Relaxed structures: P3221 SiO2(10-10) on Pnma SrCO3(101)

2 cells of SiO2(10-10) on 1 of SrCO3(101), with [1-210] along [010]; the film is strained by +4.8% and −4.5% in the plane and +0.5% along its normal. The learned potential PET-MAD placed the film on the substrate, for up to three pairs of terminations. DFT then relaxed up to 6 Å on each side of the interface, with the rest of the substrate held and the rest of the film rigid, and the same atoms of each slab alone.

The interface (16 C, 108 O, 30 Si and 16 Sr atoms), relaxed in r2SCAN+rVV10:
170
Lattice="5.1074 0 0 0 10.2787 0 0 0 53.76" pbc="T T F"
O 2.699 10.059 6.919
O 4.949 10.053 6.924
C 3.825 0.295 7.24
Sr 1.27 1.914 7.402
O 0.164 4.204 7.747
O 2.385 4.184 7.772
O 3.827 1.422 7.901
C 1.277 4.77 8.021
Sr 1.274 8.334 8.059
O 1.282 5.925 8.63
O 3.829 7.765 8.758
Sr 3.829 5.321 9.542
C 3.829 8.764 9.563
O 1.277 1.886 9.836
O 2.717 9.291 9.943
O 4.94 9.289 9.947
Sr 3.83 1.368 10.502
C 1.278 3.012 10.469
O 2.391 3.546 10.819
O 0.164 3.553 10.806
O 2.717 6.633 11.696
O 4.944 6.63 11.7
Sr 1.277 8.806 12.03
C 3.831 7.151 12.081
O 0.158 0.875 12.567
O 2.395 0.875 12.567
Sr 1.277 4.817 12.839
O 3.831 8.241 12.772
C 1.277 1.408 12.94
O 3.831 4.31 13.621
O 1.277 2.426 13.732
C 3.831 5.328 14.414
Sr 3.831 1.919 14.515
O 1.277 8.774 14.582
O 2.712 5.861 14.787
O 4.949 5.861 14.787
Sr 3.831 8.209 15.324
C 1.277 9.864 15.273
O 0.158 0.116 15.648
O 2.395 0.116 15.648
O 2.712 3.217 16.543
O 4.949 3.217 16.543
C 3.831 3.748 16.918
Sr 1.277 5.403 16.867
O 0.158 7.751 17.404
O 2.395 7.751 17.404
O 3.831 4.838 17.609
Sr 1.277 1.415 17.676
C 1.277 8.283 17.777
O 3.831 0.907 18.459
O 1.277 9.302 18.569
C 3.831 1.925 19.251
O 1.277 5.37 19.419
Sr 3.831 8.794 19.352
O 2.712 2.458 19.624
O 4.949 2.458 19.624
C 1.266 6.441 20.128
Sr 3.821 4.779 20.15
O 0.146 6.962 20.509
O 2.371 6.979 20.524
O 4.964 9.912 21.447
O 2.734 9.971 21.585
Sr 1.328 1.961 21.706
C 3.882 0.269 21.795
O 0.184 4.343 22.118
O 3.952 1.446 22.24
O 2.409 4.391 22.227
C 1.266 4.878 22.552
Sr 1.217 8.201 22.551
O 1.2 5.864 23.38
O 3.479 7.672 23.92
O 2.211 2.196 24.09
Sr 3.93 5.228 24.255
O 0.228 3.073 24.633
C 1.471 2.933 24.761
C 3.332 8.568 24.811
O 4.06 9.569 24.895
O 2.28 8.395 25.649
O 2.113 3.676 25.716
Sr 3.926 1.466 25.839
O 1.206 0.569 26.171
O 0.199 5.565 26.253
Si 1.54 9.434 26.769
Si 1.091 4.454 26.86
O 0.327 8.528 27.358
O 0.242 3.174 27.456
O 2.236 4.785 27.974
O 2.539 9.678 28.074
O 3.632 1.693 28.503
O 3.681 6.929 28.472
Si 5.053 7.733 28.709
Si 5.042 2.441 28.851
Si 2.517 5.976 29.03
Si 2.513 0.657 29.096
O 1.076 1.373 29.225
O 1.136 6.776 29.237
O 4.834 8.786 29.928
O 4.872 3.497 30.04
O 3.004 5.344 30.444
O 2.957 0.221 30.578
Si 3.885 4.175 31.12
Si 3.899 9.3 31.122
O 2.873 3.055 31.689
O 2.919 8.148 31.685
O 4.83 4.73 32.304
O 4.83 9.87 32.304
O 0.872 1.857 32.864
O 0.872 6.997 32.864
Si 2.358 2.448 33.09
Si 2.358 7.587 33.09
Si 4.912 0.768 33.407
Si 4.912 5.907 33.407
O 3.426 1.36 33.634
O 3.426 6.499 33.634
O 2.276 3.627 34.191
O 2.276 8.767 34.191
O 0.356 0.201 34.811
O 0.356 5.341 34.811
Si 1.327 4.177 35.37
Si 1.327 9.317 35.37
O 0.357 3.014 35.93
O 0.357 8.154 35.93
O 2.276 4.73 36.548
O 2.276 9.87 36.548
O 3.425 1.857 37.109
O 3.425 6.997 37.109
Si 4.912 2.448 37.334
Si 4.912 7.587 37.334
Si 2.358 0.768 37.652
Si 2.358 5.907 37.652
O 0.872 1.36 37.878
O 0.872 6.499 37.878
O 4.83 3.627 38.435
O 4.83 8.767 38.435
O 2.91 0.201 39.056
O 2.91 5.341 39.056
Si 3.881 4.177 39.614
Si 3.881 9.317 39.614
O 2.911 3.014 40.175
O 2.911 8.154 40.175
O 4.83 4.73 40.793
O 4.83 9.87 40.793
O 0.872 1.857 41.353
O 0.872 6.997 41.353
Si 2.358 2.448 41.578
Si 2.358 7.587 41.578
Si 4.908 0.758 41.899
Si 4.908 5.897 41.899
O 3.434 1.378 42.144
O 3.434 6.518 42.144
O 2.307 3.675 42.638
O 2.307 8.815 42.638
O 0.289 0.111 43.294
O 0.289 5.25 43.294
Si 1.375 4.198 43.847
Si 1.375 9.338 43.847
O 0.74 2.904 44.553
O 0.74 8.043 44.553
O 2.337 5.001 44.901
O 2.337 10.14 44.901
Si 2.576 1.049 45.901
O 4.006 1.648 45.882
Si 2.576 6.188 45.901
O 4.006 6.788 45.882
Si 0.152 2.731 46.117
Si 0.152 7.87 46.117
O 1.402 1.722 46.697
O 1.402 6.861 46.697
O 4.907 4.036 46.836
O 4.907 9.175 46.836

The strained slab of P3221 SiO2(10-10) alone (60 O and 30 Si atoms), relaxed in r2SCAN+rVV10:
90
Lattice="5.1074 0 0 0 10.2787 0 0 0 34.56" pbc="T T F"
O 1.111 5.477 6.865
O 0.82 0.548 7.1
Si 1.219 4.498 8.005
Si 1.104 9.72 8.084
O 0.23 3.314 8.427
O 0.235 8.422 8.43
O 2.279 4.626 9.232
O 2.26 9.792 9.224
O 3.637 1.735 9.575
O 3.619 6.871 9.579
Si 4.992 2.562 9.815
Si 4.982 7.681 9.824
Si 2.48 0.81 10.188
Si 2.473 5.928 10.189
O 1.075 1.586 10.303
O 1.058 6.691 10.289
O 4.776 3.66 10.984
O 4.78 8.79 10.986
O 2.932 0.28 11.645
O 2.924 5.419 11.654
Si 3.86 4.21 12.186
Si 3.861 9.349 12.185
O 2.889 3.049 12.744
O 2.887 8.191 12.743
O 4.823 4.747 13.361
O 4.823 9.886 13.361
O 0.865 1.874 13.922
O 0.865 7.013 13.922
Si 2.351 2.465 14.147
Si 2.351 7.604 14.147
Si 4.905 0.785 14.465
Si 4.905 5.924 14.465
O 3.419 1.376 14.691
O 3.419 6.516 14.691
O 2.269 3.644 15.248
O 2.269 8.783 15.248
O 0.35 0.218 15.869
O 0.35 5.357 15.869
Si 1.32 4.194 16.427
Si 1.32 9.334 16.427
O 0.351 3.031 16.988
O 0.351 8.171 16.988
O 2.269 4.747 17.606
O 2.269 9.886 17.606
O 3.418 1.874 18.166
O 3.418 7.013 18.166
Si 4.905 2.465 18.391
Si 4.905 7.604 18.391
Si 2.352 0.785 18.709
Si 2.352 5.924 18.709
O 0.865 1.376 18.936
O 0.865 6.516 18.936
O 4.823 3.644 19.492
O 4.823 8.783 19.492
O 2.903 0.218 20.113
O 2.903 5.357 20.113
Si 3.874 4.194 20.672
Si 3.874 9.334 20.672
O 2.904 3.031 21.232
O 2.904 8.171 21.232
O 4.823 4.747 21.85
O 4.823 9.886 21.85
O 0.865 1.874 22.41
O 0.865 7.013 22.41
Si 2.351 2.465 22.636
Si 2.351 7.604 22.636
Si 4.902 0.775 22.957
Si 4.902 5.914 22.957
O 3.427 1.395 23.201
O 3.427 6.534 23.201
O 2.3 3.692 23.695
O 2.3 8.831 23.695
O 0.282 0.128 24.351
O 0.282 5.267 24.351
Si 1.368 4.215 24.904
Si 1.368 9.354 24.904
O 0.733 2.921 25.61
O 0.733 8.06 25.61
O 2.331 5.018 25.958
O 2.331 10.157 25.958
O 3.999 1.665 26.939
O 3.999 6.804 26.939
Si 2.569 1.065 26.959
Si 2.569 6.205 26.959
Si 0.145 2.747 27.174
Si 0.145 7.887 27.174
O 1.395 1.739 27.754
O 1.395 6.878 27.754
O 4.9 4.052 27.893
O 4.9 9.192 27.893

The interface (16 C, 108 O, 30 Si and 16 Sr atoms), relaxed in r2SCAN+rVV10:
170
Lattice="5.1074 0 0 0 10.2787 0 0 0 53.76" pbc="T T F"
O 2.699 10.059 6.652
O 4.949 10.053 6.657
C 3.825 0.295 6.973
Sr 1.27 1.914 7.135
O 0.164 4.204 7.48
O 2.385 4.184 7.505
O 3.827 1.422 7.634
C 1.277 4.77 7.755
Sr 1.274 8.334 7.792
O 1.282 5.925 8.363
O 3.829 7.765 8.491
Sr 3.829 5.321 9.275
C 3.829 8.764 9.296
O 1.277 1.886 9.569
O 2.717 9.291 9.676
O 4.94 9.289 9.68
Sr 3.83 1.368 10.235
C 1.278 3.012 10.202
O 0.164 3.553 10.54
O 2.391 3.546 10.552
O 2.717 6.633 11.429
O 4.944 6.63 11.434
C 3.831 7.151 11.814
Sr 1.277 8.806 11.763
O 0.158 0.875 12.3
O 2.395 0.875 12.3
O 3.831 8.241 12.505
Sr 1.277 4.817 12.572
C 1.277 1.408 12.673
O 3.831 4.31 13.355
O 1.277 2.426 13.465
C 3.831 5.328 14.147
Sr 3.831 1.919 14.248
O 1.277 8.774 14.315
O 2.712 5.861 14.52
O 4.949 5.861 14.52
C 1.277 9.864 15.006
Sr 3.831 8.209 15.057
O 0.158 0.116 15.381
O 2.395 0.116 15.381
O 2.712 3.217 16.276
O 4.949 3.217 16.276
Sr 1.277 5.403 16.6
C 3.831 3.748 16.651
O 0.158 7.751 17.137
O 2.395 7.751 17.137
O 3.831 4.838 17.342
Sr 1.277 1.415 17.409
C 1.277 8.283 17.51
O 3.831 0.907 18.192
O 1.277 9.302 18.303
C 3.831 1.925 18.984
Sr 3.831 8.794 19.085
O 1.277 5.37 19.152
O 2.712 2.458 19.357
O 4.949 2.458 19.357
Sr 3.832 4.801 19.93
C 1.282 6.448 19.858
O 2.4 6.978 20.229
O 0.174 6.975 20.253
O 2.697 9.997 21.108
O 4.925 10.011 21.281
Sr 1.24 1.986 21.383
C 3.781 0.275 21.53
O 2.315 4.33 21.854
O 3.721 1.404 22.138
O 0.096 4.263 22.08
C 1.23 4.837 22.319
Sr 1.368 8.211 22.343
O 1.275 5.877 23.066
O 4.029 7.729 23.262
O 0.962 1.793 23.86
Sr 3.708 5.397 24.098
C 3.873 8.515 24.251
O 2.912 9.311 24.32
O 2.227 3.486 24.549
C 1.181 2.818 24.568
Sr 3.62 1.37 24.662
O 4.882 8.492 25.161
O 0.105 3.268 25.281
O 2.26 6.483 25.808
O 1.938 1.567 26.344
O 3.958 4.83 26.708
Si 4.925 8.961 26.796
O 3.827 10.135 26.818
Si 0.025 3.758 26.91
Si 2.507 5.568 27.059
O 1.278 9.452 27.231
Si 2.333 0.41 27.314
O 1.403 4.389 27.342
O 4.59 2.555 27.825
O 4.553 7.752 27.764
O 2.688 6.181 28.565
O 2.667 0.949 28.819
Si 3.707 2.155 29.137
Si 3.708 7.311 29.077
O 2.867 3.418 29.66
O 2.851 8.542 29.657
O 4.73 6.804 30.223
O 4.762 1.701 30.269
O 0.813 4.58 30.83
O 0.806 9.71 30.828
Si 2.297 3.986 31.056
Si 2.297 9.125 31.053
Si 4.849 0.525 31.371
Si 4.849 5.664 31.371
O 3.362 5.073 31.598
O 3.362 10.212 31.598
O 2.213 2.805 32.154
O 2.213 7.944 32.154
O 0.293 1.092 32.775
O 0.293 6.231 32.775
Si 1.264 2.255 33.334
Si 1.264 7.394 33.334
O 0.294 3.418 33.894
O 0.294 8.557 33.894
O 2.213 1.702 34.512
O 2.213 6.841 34.512
O 3.362 4.575 35.072
O 3.362 9.714 35.072
Si 4.848 3.984 35.298
Si 4.848 9.124 35.298
Si 2.295 0.525 35.616
Si 2.295 5.664 35.616
O 0.808 5.073 35.842
O 0.808 10.212 35.842
O 4.766 2.805 36.399
O 4.766 7.944 36.399
O 2.847 1.092 37.02
O 2.847 6.231 37.02
Si 3.817 2.255 37.578
Si 3.817 7.394 37.578
O 2.848 3.418 38.138
O 2.848 8.557 38.138
O 4.767 1.702 38.757
O 4.767 6.841 38.757
O 0.808 4.575 39.317
O 0.808 9.714 39.317
Si 2.295 3.984 39.542
Si 2.295 9.124 39.542
Si 4.849 0.525 39.86
Si 4.849 5.664 39.86
O 3.362 5.073 40.087
O 3.362 10.212 40.087
O 2.213 2.805 40.643
O 2.213 7.944 40.643
O 0.271 1.115 41.266
O 0.271 6.254 41.266
Si 1.245 2.275 41.815
Si 1.245 7.414 41.815
O 0.315 3.484 42.36
O 0.315 8.623 42.36
O 2.16 1.727 43.021
O 2.16 6.866 43.021
O 3.603 4.819 43.727
O 3.603 9.959 43.727
Si 4.992 4.014 43.82
Si 4.992 9.153 43.82
Si 2.389 0.634 44.186
Si 2.389 5.773 44.186
O 1.057 4.915 44.441
O 1.057 10.055 44.441
O 4.757 2.723 44.789
O 4.757 7.863 44.789
O 2.707 1.391 45.584
O 2.707 6.53 45.584
Si 3.658 2.616 45.976
Si 3.658 7.755 45.976
O 3.493 3.61 47.097
O 3.493 8.75 47.097

The strained slab of P3221 SiO2(10-10) alone (60 O and 30 Si atoms), relaxed in r2SCAN+rVV10:
90
Lattice="5.1074 0 0 0 10.2787 0 0 0 34.56" pbc="T T F"
O 4.057 2.273 6.827
O 3.263 4.87 6.898
O 1.562 7.427 6.898
O 4.916 9.96 6.923
O 0.75 4.896 7.267
Si 3.701 0.671 7.443
Si 4.487 3.884 7.402
O 2.307 9.953 7.37
Si 2.079 5.909 7.469
Si 0.974 8.901 7.499
O 0.025 8.256 8.737
O 2.943 6.447 8.803
O 3.633 1.044 9.021
O 4.716 3.505 8.959
Si 3.942 7.502 9.6
Si 3.958 2.396 9.851
O 2.651 3.209 10.334
O 2.893 8.566 10.259
O 4.717 6.778 10.829
O 4.835 1.859 11.081
O 0.822 9.739 11.426
O 0.819 4.608 11.477
Si 2.274 3.972 11.705
Si 2.305 9.111 11.665
Si 4.843 0.526 12.009
Si 4.843 5.666 12.009
O 3.356 5.074 12.236
O 3.356 10.214 12.236
O 2.207 2.807 12.792
O 2.207 7.946 12.792
O 0.287 1.093 13.413
O 0.287 6.232 13.413
Si 1.258 2.256 13.972
Si 1.258 7.396 13.972
O 0.288 3.419 14.532
O 0.288 8.559 14.532
O 2.207 1.704 15.15
O 2.207 6.843 15.15
O 3.356 4.577 15.711
O 3.356 9.716 15.711
Si 4.843 3.986 15.936
Si 4.843 9.125 15.936
Si 2.289 0.526 16.254
Si 2.289 5.666 16.254
O 0.803 5.074 16.48
O 0.803 10.214 16.48
O 4.761 2.807 17.037
O 4.761 7.946 17.037
O 2.841 1.093 17.658
O 2.841 6.232 17.658
Si 3.812 2.256 18.216
Si 3.812 7.396 18.216
O 2.842 3.419 18.777
O 2.842 8.559 18.777
O 4.761 1.704 19.395
O 4.761 6.843 19.395
O 0.802 4.577 19.955
O 0.802 9.716 19.955
Si 2.289 3.986 20.18
Si 2.289 9.125 20.18
Si 4.843 0.526 20.498
Si 4.843 5.666 20.498
O 3.356 5.074 20.725
O 3.356 10.214 20.725
O 2.207 2.807 21.281
O 2.207 7.946 21.281
O 0.265 1.117 21.904
O 0.265 6.256 21.904
Si 1.24 2.276 22.453
Si 1.24 7.416 22.453
O 0.309 3.485 22.998
O 0.309 8.625 22.998
O 2.155 1.728 23.659
O 2.155 6.867 23.659
O 3.597 4.821 24.366
O 3.597 9.96 24.366
Si 4.986 4.015 24.458
Si 4.986 9.154 24.458
Si 2.383 0.635 24.824
Si 2.383 5.775 24.824
O 1.051 4.917 25.079
O 1.051 10.056 25.079
O 4.751 2.725 25.427
O 4.751 7.864 25.427
O 2.701 1.392 26.223
O 2.701 6.532 26.223
Si 3.652 2.617 26.614
Si 3.652 7.757 26.614
O 3.487 3.612 27.735
O 3.487 8.751 27.735
